Relaxed surfaces of InGa3B4O12 (C2/c)

Miller indices refer to the conventional cell with roughly a = 7.3 Å, b = 9.4 Å, c = 11.2 Å, beta = 102.8°. A slab's termination, or an adsorbate's site, needn't be the most stable one. Unless it was free, the lattice is the bulk crystal's, which may come from another functional.

A (001) slab (8 B, 6 Ga, 2 In and 24 O atoms), relaxed in r2SCAN+rVV10 with the first 19 atoms held:
40
Lattice="5.9457 0 0 -1.461 5.7634 0 0 0 24.4136" pbc="T T F"
O 1.716 5.7 10.195
B 5.031 3.416 10.422
O 3.927 4.233 10.519
In 0.196 0.652 10.702
Ga 2.053 3.834 10.702
O 2.127 1.919 10.885
B 3.189 1.05 10.982
O 0.161 3.702 11.209
O 4.277 1.203 11.819
O 1.144 0.169 12.595
O 2.053 4.275 12.683
Ga 0.162 4.106 13.133
O 4.219 3.598 13.347
B 1.3 1.281 13.408
B 3.184 4.483 13.421
O 0.265 2.165 13.482
Ga 4.323 1.658 13.697
O 2.432 1.488 14.146
O 3.34 5.595 14.234
O 0.534 2.207 7.149
O 4.294 3.97 7.308
O 4.636 0.241 7.794
Ga 4.724 2.236 7.767
O 2.752 1.763 7.875
B 1.603 2.587 7.853
B 4.284 5.154 7.906
Ga 1.323 5.649 8.347
O 1.64 3.749 8.659
O -0.595 5.632 8.727
O 5.101 2.286 9.642
O 0.299 4.638 14.998
O 4.303 2.117 15.604
Ga 2.36 1.833 16.031
B 1.324 4.765 15.952
O 2.312 3.771 16.126
In 4.33 4.974 16.075
O 0.454 1.4 16.461
B -0.587 2.368 16.461
O 2.93 0.15 16.66
O -0.612 3.506 17.197
